Relaxed surfaces of MgS3Rb2 (P-1)

Miller indices refer to the conventional cell with roughly a = 7.0 Å, b = 7.8 Å, c = 8.2 Å, alpha = 57.1°, beta = 73.9°, gamma = 91.8°. A slab's termination, or an adsorbate's site, needn't be the most stable one. Unless it was free, the lattice is the bulk crystal's, which may come from another functional.

A (001) slab (4 Mg, 8 Rb and 12 S atoms), relaxed in r2SCAN+rVV10:
24
Lattice="7.0174 0 0 0.2529 7.7801 0 0 0 26.7631" pbc="T T F"
S 6.342 0.644 8.209
Rb 0.481 5.294 8.165
Rb 4.008 2.932 8.333
S 0.694 2.054 9.021
S 3.477 6.244 8.976
Mg 2.018 0.279 10.104
Mg 5.242 7.523 10.088
S 3.787 1.488 11.272
S 6.521 5.833 11.378
Rb 3.24 4.747 11.989
S 0.993 7.193 12.029
Rb 6.697 2.551 12.367
Rb 2.856 0.688 14.396
S 1.794 3.826 14.734
Rb 6.565 6.272 14.774
S 3.285 5.186 15.385
S 5.766 1.751 15.491
Mg 0.517 2.96 16.66
Mg 4.564 3.497 16.675
S 1.841 1.185 17.742
S 6.328 4.775 17.787
Rb 5.545 0.307 18.43
S 3.211 2.595 18.554
Rb 2.307 5.725 18.598

A (010) slab (4 Mg, 8 Rb and 12 S atoms), relaxed in r2SCAN+rVV10:
24
Lattice="7.0174 0 0 -2.2822 7.9056 0 0 0 28.979" pbc="T T F"
Rb 0.472 4.423 8.205
S 3.437 4.543 9.401
Rb 3.315 1.242 10.045
S -0.525 2.311 10.472
S -0.435 6.341 10.631
Mg 5.194 4.333 11.077
Mg 2.264 4.686 11.527
S 0.986 2.612 11.927
S 0.914 6.604 12.254
Rb 4.358 7.692 12.693
S 4.016 4.4 13.192
Rb 3.122 1.377 14.326
Rb -0.081 4.124 14.653
S 6.042 1.101 15.787
Rb 3.418 5.715 16.286
S -0.155 6.802 16.725
S 2.055 2.889 17.052
Mg 0.776 0.815 17.452
Mg 4.865 1.168 17.902
S 1.194 7.066 18.348
S 3.565 3.191 18.507
Rb -0.274 4.259 18.934
S 6.621 0.958 19.578
Rb 2.569 1.078 20.774

A (100) slab (4 Mg, 8 Rb and 12 S atoms), relaxed in r2SCAN+rVV10 with the first 10 atoms held:
24
Lattice="7.6679 0 0 -3.3701 7.0169 0 0 0 29.1168" pbc="T T F"
Rb 5.382 4.022 12.35
Mg 1.56 0.888 12.653
Rb 1.78 6.413 13.416
S 2.289 3.074 13.51
S -2.626 6.516 14.517
S 3.896 2.224 14.6
S -1.019 5.665 15.607
Rb -0.51 2.327 15.701
Mg 3.08 0.835 16.464
Rb 3.556 4.717 16.767
S 3.801 5.953 8.005
Rb 4.854 1.198 9.042
S 4.032 4.421 9.487
Rb 0.861 3.945 9.797
Mg -2.787 6.684 10.04
S -0.568 6.628 11.004
S -0.518 1.315 11.417
S 5.159 0.408 17.699
S 1.838 2.112 18.113
Mg 4.057 2.055 19.077
Rb 0.409 4.795 19.32
S 4.906 4.319 19.63
Rb -0.214 0.525 20.075
S 5.137 2.787 21.112

A (1-10) slab (6 Mg, 12 Rb and 18 S atoms), relaxed in r2SCAN+rVV10:
36
Lattice="8.2285 0 0 -2.0587 8.2597 0 0 0 29.965" pbc="T T F"
Rb -0.297 3.129 7.963
S -0.049 8.252 8.129
S 5.367 4.885 8.656
Mg 6.113 7.067 8.68
S 6.483 0.516 9.196
Rb 2.43 6.133 9.264
Rb 3.887 2.279 9.973
S -0.205 7.849 10.224
S 0.896 3.48 10.959
S 6.326 0.133 11.28
Mg 0.343 1.162 11.418
Rb 6.439 5.28 11.718
Rb 1.715 7.174 13.162
Mg 1.613 3.184 13.266
S 3.831 4.213 13.438
S 1.115 0.849 13.722
Rb 6.238 1.965 14.418
S -0.012 4.65 14.429
S 3.904 3.937 15.536
Rb 5.883 6.621 15.547
S 2.777 7.737 16.243
S 0.061 4.374 16.527
Mg 2.279 5.403 16.699
Rb 2.177 1.412 16.803
Rb 5.682 3.307 18.247
Mg 3.55 7.425 18.547
S 7.854 0.194 18.685
S 2.997 5.107 19.006
S 4.097 0.738 19.741
Rb 0.005 6.307 19.992
Rb 1.463 2.453 20.701
S 5.638 8.071 20.769
Mg 6.008 1.52 21.285
S 6.754 3.701 21.309
S 3.942 0.334 21.836
Rb 4.19 5.457 22.002

A (-111) slab (6 Mg, 12 Rb and 18 S atoms), relaxed in r2SCAN+rVV10 with the first 14 atoms held:
36
Lattice="7.6679 0 0 -1.0501 10.256 0 0 0 29.4991" pbc="T T F"
Rb -0.51 6.723 12.443
Rb 5.15 3.008 12.564
Rb 1.084 0.49 13.276
S 0.744 3.793 13.343
Mg 3.08 6.066 13.984
S 1.782 8.076 14.37
S 2.351 3.837 14.726
S 5.659 0.504 14.773
S 5.178 6.522 15.13
Mg 3.88 8.532 15.515
S 7.266 0.549 16.156
Rb 6.926 3.852 16.223
Rb 2.86 1.333 16.935
Rb -0.198 7.874 17.056
S 6.628 9.531 8.346
Rb 5.019 1.283 8.407
Rb 5.726 6.28 8.99
Mg 0.67 1.218 9.677
S 7.131 3.298 9.787
S 2.428 5.949 10.198
S 6.081 9.404 10.423
S 2.794 1.69 10.644
Mg 1.56 3.78 10.951
Rb 2.956 8.984 11.438
S 3.944 5.906 11.685
S 3.016 8.692 17.814
Rb 4.004 5.614 18.061
Mg 6.45 0.562 18.548
S 5.216 2.652 18.856
S 0.879 5.194 19.076
S 4.532 8.649 19.301
S 0.879 1.043 19.712
Mg 7.34 3.124 19.822
Rb 1.234 8.318 20.509
Rb 2.991 3.059 21.093
S 0.332 5.067 21.153

A (-111) slab (10 Mg, 20 Rb and 30 S atoms), relaxed in r2SCAN+rVV10 with the first 14 atoms held:
60
Lattice="7.6679 0 0 -1.0501 10.256 0 0 0 38.4843" pbc="T T F"
Rb 2.86 1.333 16.935
Rb -0.198 7.874 17.056
Rb 3.404 5.356 17.768
S 3.064 8.659 17.836
Mg 6.45 0.676 18.476
S 5.152 2.686 18.862
S 4.672 8.703 19.218
S 0.311 5.37 19.266
S 0.88 1.132 19.622
Mg 7.25 3.142 20.008
S 1.918 5.415 20.648
Rb 1.578 8.718 20.716
Rb 5.18 6.199 21.428
Rb 3.172 2.484 21.549
Rb 5.063 1.283 8.36
S 6.629 9.478 8.436
Rb 5.867 6.266 9.03
Mg 0.71 1.2 9.674
S 7.223 3.3 9.65
S 2.61 5.919 10.084
S 6.051 9.478 10.511
S 2.838 1.67 10.618
Mg 1.644 3.803 10.82
Rb 2.885 8.905 11.353
S 4.01 5.846 11.68
Rb 5.276 2.873 12.408
Rb -0.643 6.912 12.619
S 0.769 3.947 13.172
Rb 1.199 0.657 13.373
Mg 3.081 6.017 13.964
S 1.791 8.054 14.361
S 2.315 3.767 14.617
S 5.717 0.477 14.743
S 5.143 6.471 15.2
Mg 3.887 8.524 15.498
S 7.287 0.537 16.168
Rb 6.927 3.821 16.152
S 6.413 3.281 22.316
Rb 5.723 10.253 22.332
Mg 1.095 5.55 22.986
S -0.161 7.603 23.284
S 0.315 3.34 23.742
S 3.717 0.051 23.867
S 3.192 6.019 24.124
Mg 1.901 8.057 24.52
Rb 4.833 3.161 25.111
S 4.214 10.127 25.313
Rb 5.625 7.162 25.865
Rb 0.756 0.945 26.077
S 0.972 8.228 26.804
Rb 2.098 5.168 27.132
Mg 4.389 0.014 27.664
S 3.194 2.148 27.866
S 6.599 4.596 27.973
S 2.372 8.155 28.4
S 6.478 0.517 28.834
Mg 5.322 2.618 28.811
Rb 6.783 7.808 29.455
S 6.022 4.596 30.048
Rb 0.969 2.535 30.125

A (122) slab (8 Mg, 16 Rb and 24 S atoms), relaxed in r2SCAN+rVV10:
48
Lattice="7.6679 0 0 -0.3423 14.16 0 0 0 27.5397" pbc="T T F"
S 6.451 6.548 7.644
Mg 6.683 4.336 8.569
Rb 3.136 5.475 8.592
Rb 2.927 0.731 8.696
Rb 4.867 10.746 8.91
S -0.01 12.375 8.881
S 1.012 3.252 9.105
S 6.047 13.758 9.081
S 5.602 7.373 9.407
Rb 0.847 8.771 9.56
S 5.045 3.094 9.787
Mg 7.091 1.748 10.102
Mg 0.597 12.3 11.247
S 2.671 10.999 11.347
S 1.643 0.405 11.881
S 2.106 6.579 11.903
Rb 6.787 5.017 11.987
Rb 4.902 8.672 12.111
Rb 4.581 13.59 12.176
Rb 2.973 3.285 12.433
S 7.599 1.481 12.519
S 0.561 7.834 12.628
S 6.879 11.254 12.941
Mg 1.372 10.103 13.195
Mg 2.584 6.68 14.344
S 4.745 5.53 14.599
S 3.395 8.949 14.911
S 4.367 1.143 15.021
Rb 0.982 13.499 15.107
Rb 7.042 3.194 15.364
Rb 6.722 8.112 15.428
S 1.85 10.204 15.636
Rb 4.837 11.767 15.553
S 2.654 2.218 15.659
S 1.284 5.784 16.192
Mg 3.359 4.484 16.293
Mg 4.875 0.875 17.438
S 6.578 13.69 17.753
Rb 3.109 8.013 17.98
S 6.022 9.41 18.133
S 2.943 13.532 18.434
S 5.576 3.025 18.459
Rb 6.756 6.037 18.63
S 3.966 4.408 18.658
Rb 1.371 1.892 18.844
Rb 0.82 11.308 18.947
Mg 4.941 12.447 18.97
S 5.173 10.236 19.896

A (122) slab (12 Mg, 24 Rb and 36 S atoms), relaxed in r2SCAN+rVV10:
72
Lattice="7.6679 0 0 -0.3423 14.16 0 0 0 34.0477" pbc="T T F"
S 6.433 6.7 7.681
Mg 6.657 4.451 8.513
Rb 2.949 0.825 8.633
Rb 3.107 5.586 8.562
S -0.069 12.493 8.809
Rb 4.838 10.808 8.884
S 0.981 3.327 8.983
S 5.967 13.832 9.105
S 5.55 7.479 9.45
Rb 0.814 8.821 9.581
S 5.023 3.217 9.737
Mg 7.051 1.848 10.015
Mg 0.565 12.422 11.157
S 2.622 11.083 11.263
S 1.657 0.52 11.788
Rb 6.825 5.123 11.917
S 2.146 6.717 11.903
Rb 4.905 8.808 12.197
Rb 2.92 3.436 12.323
Rb 4.532 13.669 12.289
S 7.625 1.612 12.424
S 0.586 7.896 12.72
S 6.856 11.424 12.903
Mg 1.296 10.227 13.094
Mg 2.652 6.703 14.361
S 4.803 5.506 14.47
Rb 0.871 13.626 14.9
S 3.532 8.887 15.142
Rb 7.003 3.106 15.365
S 1.991 10.311 15.435
S 4.349 0.776 15.468
S 2.772 2.196 15.56
Rb 6.796 7.89 15.62
Rb 5.091 11.68 15.841
S 1.387 5.613 16.143
Mg 3.516 4.447 16.218
Mg 5.08 0.8 17.83
S 6.866 13.794 17.904
Rb 3.162 7.727 18.207
Rb 1.457 11.517 18.428
S 5.823 3.051 18.488
S 4.246 4.471 18.58
S 6.262 9.096 18.612
Rb 1.593 2.141 18.683
S 4.721 10.519 18.906
Rb 7.382 5.781 19.148
S 3.451 13.901 19.577
Mg 5.601 12.704 19.687
Mg 6.958 9.18 20.954
S 1.398 7.983 21.145
S -0.001 11.511 21.328
S 0.971 3.635 21.624
Rb 5.676 1.811 21.725
Rb 3.721 5.738 21.759
Rb 3.348 10.599 21.851
Rb 1.77 0.123 22.131
S 6.107 12.689 22.144
S 6.938 4.727 22.26
S 5.631 8.324 22.785
Mg 0.021 6.985 22.89
Mg 1.545 3.399 24.033
S 3.573 2.03 24.311
Rb -0.229 10.586 24.467
S 2.703 11.928 24.597
S 2.287 5.575 24.942
S 7.615 1.92 25.065
S 0.655 6.914 25.239
Rb 3.415 8.599 25.164
Rb 5.647 4.422 25.415
Mg 1.939 0.796 25.534
Rb 5.147 13.821 25.485
S 1.82 12.707 26.367

A (212) slab (12 Mg, 24 Rb and 36 S atoms), relaxed in r2SCAN+rVV10:
72
Lattice="9.2152 0 0 2.3181 12.8725 0 0 0 33.8019" pbc="T T F"
S 2.562 11.546 8.304
Rb 6.871 0.569 8.586
Mg 4.85 11.387 8.639
Rb 9.398 9.222 8.663
S 9.847 5.729 8.805
S 3.757 0.43 9.485
Rb 0.944 1.94 9.622
S 6.075 9.581 9.755
S 8.197 5.752 10.117
S 7.392 3.871 10.337
Rb 5.007 6.671 10.655
Mg 6.685 11.556 10.997
Mg 1.313 5.647 11.118
S 9.112 11.393 11.341
Rb 2.959 10.528 11.372
S 7.768 0.345 11.811
Rb 4.898 2.436 11.774
S 1.945 3.727 12.353
S 2.072 7.499 12.387
Rb 8.209 8.749 12.974
S 5.687 11.255 13.244
Rb 8.134 4.191 13.721
S 5.103 5.252 13.773
Mg 2.67 5.583 13.778
S 4.358 0.071 14.038
Rb 1.221 0.916 14.05
Mg 9.108 12.521 13.987
S 6.136 6.814 14.771
Rb 3.533 9.261 14.877
S 9.705 10.568 15.353
S 7.439 1.493 15.481
Rb 4.395 2.76 15.978
S 1.703 5.156 15.985
Rb 6.685 11.206 16.832
Mg 10.331 12.431 16.783
S 2.72 6.79 16.883
S 3.561 12.083 16.918
Mg 5.166 6.443 17.019
Rb 8.812 7.668 16.97
S 2.261 0.845 17.816
Rb 8.784 3.241 17.824
S 5.74 4.507 18.321
S 5.792 8.306 18.449
Rb 2.749 9.613 18.924
S 9.361 12.059 19.031
Rb 2.743 5.085 19.752
S 8.821 5.93 19.764
Mg 6.389 6.352 19.815
Mg 1.294 0.418 20.023
S 8.076 0.749 20.029
Rb 5.045 1.81 20.081
S 9.81 7.619 20.558
Rb 7.288 10.125 20.827
S 2.018 2.274 21.449
S 4.21 11.375 21.415
Rb 8.281 3.565 22.028
S 5.411 5.656 21.991
Rb 3.322 8.346 22.43
S 6.385 7.481 22.461
Mg 2.651 0.354 22.683
Mg 8.812 7.318 22.805
Rb 10.49 12.202 23.146
S 5.787 2.13 23.465
S 4.982 0.249 23.685
S 9.423 9.292 24.046
Rb 3.02 4.061 24.18
S 9.422 5.571 24.317
S 3.332 0.272 24.997
Rb 6.099 9.652 25.139
Rb 6.308 5.432 25.216
Mg 1.432 7.487 25.163
S 3.72 7.327 25.498

A (-121) slab (8 Mg, 16 Rb and 24 S atoms), relaxed in r2SCAN+rVV10:
48
Lattice="8.5124 0 0 -1.7051 12.0862 0 0 0 29.0061" pbc="T T F"
S 0.949 8.776 8.099
S 6.152 11.552 8.521
S -0.098 3.572 8.922
Mg -0.199 10.754 8.999
Rb 5.208 2.098 9.07
Rb 2.303 5.885 9.139
Rb 6.873 6.556 9.314
Rb 3.498 10.282 9.723
Mg 0.271 1.287 9.814
S 0.616 8.649 10.207
S 2.532 0.457 10.303
S 0.205 4.271 10.906
S 4.717 4.779 11.117
S 6.962 0.727 11.476
Mg 6.713 3.916 12.285
S 4.453 8.522 12.466
Rb -1.243 10.486 12.528
Rb 2.543 2.766 12.715
Rb 1.078 6.98 12.819
Mg 4.928 6.199 13.119
Rb 2.621 11.49 13.053
S 6.73 1.732 13.353
S 7.019 5.497 14.091
S 4.759 9.451 14.344
S 3.14 5.403 14.662
S 0.881 9.357 14.915
S 2.874 1.035 15.653
Mg 2.971 8.655 15.887
Rb 5.278 3.364 15.953
Rb 6.822 7.873 16.187
Rb 7.061 0.001 16.291
Rb 0.63 4.367 16.478
S 3.447 6.332 16.541
Mg 1.186 10.937 16.721
S 2.642 2.041 17.53
S 3.182 10.075 17.89
S -0.818 10.583 18.1
S 7.072 2.31 18.703
S 7.284 6.204 18.799
Mg 0.821 1.48 19.192
Rb 4.401 4.571 19.284
Rb 1.026 8.298 19.692
Rb 4.396 0.669 19.936
Rb 5.596 8.969 19.867
Mg -0.415 4.1 20.007
S -0.515 11.281 20.084
S 1.747 3.301 20.486
S 6.95 6.078 20.907

A (-121) slab (12 Mg, 24 Rb and 36 S atoms), relaxed in r2SCAN+rVV10:
72
Lattice="8.5124 0 0 -1.7051 12.0862 0 0 0 35.8744" pbc="T T F"
S 0.999 8.781 8.091
S 6.227 11.582 8.557
S 0.018 3.594 9.017
Mg -0.122 10.775 8.991
Rb 5.303 2.123 9.086
Rb 2.403 5.935 9.235
Rb 6.972 6.546 9.303
Rb 3.543 10.322 9.671
Mg 0.345 1.298 9.879
S 0.68 8.663 10.201
S 2.613 0.456 10.316
S 0.331 4.268 11.008
S 4.848 4.803 11.099
S 6.992 0.721 11.502
Mg 6.797 3.962 12.336
S 4.477 8.483 12.31
Rb -1.251 10.385 12.422
Rb 2.804 2.775 12.67
Rb 1.036 7.042 12.874
Mg 4.976 6.235 13.116
Rb 2.647 11.42 13.062
S 6.609 1.754 13.338
S 7.025 5.528 14.169
S 4.783 9.309 14.24
S 3.159 5.457 14.637
S 0.773 9.438 14.973
S 2.52 1.179 15.673
Mg 2.943 8.705 15.786
Rb 5.261 3.296 15.94
Rb 5.913 11.987 16.017
Rb 0.692 4.21 16.351
Rb 6.765 7.817 16.435
S 3.385 6.381 16.532
Mg 1.263 11.074 16.712
S 2.807 1.989 17.615
S 3.413 10.295 17.554
S 7.313 2.228 18.32
S -0.593 10.535 18.259
Mg 0.951 1.449 19.162
S 7.341 6.143 19.343
Rb 3.962 4.707 19.439
Rb 1.522 8.313 19.524
Rb 4.813 0.537 19.857
Rb 5.465 9.228 19.935
Mg 7.783 3.819 20.088
S -0.306 11.345 20.201
S 1.441 3.086 20.901
S -0.945 7.066 21.237
S 5.944 3.215 21.634
S 3.702 6.996 21.705
S 4.117 10.77 22.536
Rb 8.08 1.103 22.812
Mg 5.75 6.289 22.759
Rb 1.178 5.481 23.001
Rb -0.59 9.748 23.204
Rb 3.465 2.138 23.452
Mg 3.929 8.561 23.539
S 6.249 4.041 23.565
S 3.735 11.802 24.372
S 5.878 7.721 24.775
S 1.883 8.256 24.867
S -0.399 12.068 25.558
S 1.534 3.86 25.673
Mg 1.869 11.226 25.995
Rb 7.184 2.202 26.203
Rb 3.755 5.977 26.572
Rb -0.189 6.589 26.639
Rb 5.424 10.401 26.788
Mg 2.336 1.748 26.884
S 2.196 8.929 26.857
S 4.5 0.942 27.317
S 1.215 3.742 27.783

A (011) slab (4 Mg, 8 Rb and 12 S atoms), relaxed in r2SCAN+rVV10:
24
Lattice="7.0174 0 0 2.5351 7.2367 0 0 0 29.6998" pbc="T T F"
Rb 1.823 0.523 8.715
S 7.936 3.51 9.096
S 6.465 2.193 9.88
Rb 7.276 6.556 10.293
S 4.011 5.379 10.796
Mg 2.298 3.682 11.112
Mg 5.202 3.428 11.563
S 3.459 1.78 12.074
Rb 0.466 0.563 12.782
S 8.079 4.869 12.897
S 6.483 3.71 13.667
Rb 6.43 6.941 14.761
Rb 3.375 3.778 14.939
S 3.322 7.009 16.033
S 8.743 5.85 16.803
Rb 6.804 2.919 16.918
S 3.811 1.703 17.625
Mg 2.068 0.054 18.137
Mg 7.508 7.037 18.588
S 5.795 5.341 18.903
Rb 2.529 4.164 19.406
S 0.806 1.289 19.819
S 8.887 7.209 20.604
Rb 5.447 2.96 20.984

A (121) slab (8 Mg, 16 Rb and 24 S atoms), relaxed in r2SCAN+rVV10:
48
Lattice="9.2152 0 0 1.9601 11.8228 0 0 0 27.6965" pbc="T T F"
S 1.398 5.087 8.208
Rb 4.625 0.107 8.512
S 2.432 6.894 8.551
Rb 8.146 2.922 8.804
Mg 4.814 6.796 8.757
S 5.765 8.88 8.908
Rb 2.693 10.133 9.101
S 1.761 1.289 9.216
S 4.917 3.421 9.198
Rb 8.564 7.342 9.389
Mg 2.496 3.53 9.73
S 5.851 5.092 10.115
S 8.95 11.663 11.003
Mg 1.219 1.422 11.551
S 7.97 1.543 11.811
Rb 3.047 6.759 11.943
S 1.896 3.703 12.116
Rb 6.31 9.449 12.118
Rb 4.875 2.241 12.385
S 3.164 10.158 12.403
S 9.294 7.953 12.531
Rb 8.025 4.956 12.685
Mg 9.95 10.288 12.819
S 4.137 11.811 13.31
S 5.393 6.763 14.387
Mg 8.795 8.285 14.878
Rb 8.76 1.795 15.012
S 9.451 10.621 15.166
Rb 2.694 4.51 15.311
S 6.365 8.415 15.293
S 5.674 3.047 15.581
Rb 3.219 9.125 15.578
Rb 6.483 11.815 15.753
S 8.815 5.208 15.886
Mg 6.351 5.329 16.146
S 9.795 6.911 16.693
S 1.719 1.659 17.581
Mg 5.073 3.221 17.966
Rb 10.181 11.232 18.307
S 2.652 3.33 18.499
S 5.809 5.461 18.48
Rb 6.837 8.44 18.596
S 3.764 9.694 18.789
Rb 8.639 3.829 18.892
Mg 4.715 11.777 18.94
S 7.098 11.679 19.146
Rb 2.944 6.644 19.184
S 6.172 1.663 19.489

A (10-1) slab (6 Mg, 12 Rb and 18 S atoms), relaxed in r2SCAN+rVV10 with the first 14 atoms held:
36
Lattice="7.7842 0 0 3.5477 11.447 0 0 0 27.3705" pbc="T T F"
Rb 8.163 9.208 11.49
Rb 6.261 2.115 11.915
S 1.713 1.931 12.848
S 2.774 7.333 12.822
Mg 2.967 4.017 12.877
S 9.095 5.822 13.095
Rb 4.093 10.409 13.632
Rb 5.866 6.576 13.738
S 8.648 11.163 14.275
Mg 3.444 1.521 14.494
S 4.698 3.607 14.523
S 7.185 9.652 14.549
Rb 7.935 3.423 15.455
Rb 9.58 7.777 15.88
Rb 7.172 9.031 7.852
S 7.157 0.719 8.277
S 9.889 7.72 8.85
Mg 3.104 9.885 9.139
S 5.497 0.069 9.458
Rb 8.563 4.943 9.734
Rb 2.409 1.104 9.83
S 5.445 5.433 10.512
Mg 3.825 7.259 10.501
S 5.058 9.398 10.455
S 3.844 4.05 10.579
S 2.568 1.488 16.792
S 0.966 0.105 16.859
S 4.901 7.587 16.916
Mg 6.134 9.726 16.869
Rb 4.003 4.434 17.541
Rb 5.632 0.595 17.636
S 8.698 5.469 17.913
Mg 6.855 7.1 18.231
S 7.855 9.265 18.52
S 7.038 4.819 19.094
Rb 2.787 7.954 19.518

A (-112) slab (8 Mg, 16 Rb and 24 S atoms), relaxed in r2SCAN+rVV10:
48
Lattice="10.3097 0 0 -3.8234 11.3579 0 0 0 26.0752" pbc="T T F"
S -3.137 10.587 8.007
S 4.67 3.286 8.061
S 2.909 10.445 8.15
Rb 7.507 5.21 8.188
Rb -0.166 9.674 8.247
Mg 6.376 1.453 8.322
S 7.034 8.509 8.428
Rb 1.367 3.082 8.48
S 8.543 2.297 8.897
Mg 5.042 11.251 8.909
Rb 3.931 7.593 9.17
S 4.224 1.785 9.52
S 1.482 5.852 10.782
Mg 7.367 8.274 10.862
S 7.477 5.882 11.318
Rb 1.779 0.676 11.358
Rb 1.986 10.87 11.431
S 5.202 10.979 11.405
S -0.742 9.062 11.531
Rb 4.546 4.252 11.566
S 1.247 3.963 11.714
Mg -0.584 6.655 11.882
S 5.297 8.951 12.032
Rb 8.483 2.891 12.148
Rb 2.749 7.725 13.927
S 5.935 1.664 14.043
Mg 1.506 3.961 14.194
S -0.325 6.653 14.362
S 1.664 1.554 14.545
Rb 6.686 6.364 14.509
Rb 5.422 11.104 14.644
Rb -0.856 9.94 14.717
S 2.207 10.995 14.67
S 3.754 4.734 14.757
Mg 3.865 2.342 15.213
S -0.56 4.763 15.293
S 7.008 8.831 16.555
Rb 7.301 3.023 16.905
S 2.689 8.318 17.178
Mg 2.367 10.723 17.166
S 4.198 2.106 17.647
Rb -0.445 7.534 17.596
Rb 1.088 0.942 17.829
Mg 4.856 9.163 17.753
S 8.323 0.171 17.925
Rb 3.725 5.406 17.887
S 6.561 7.33 18.014
S 4.06 0.029 18.068
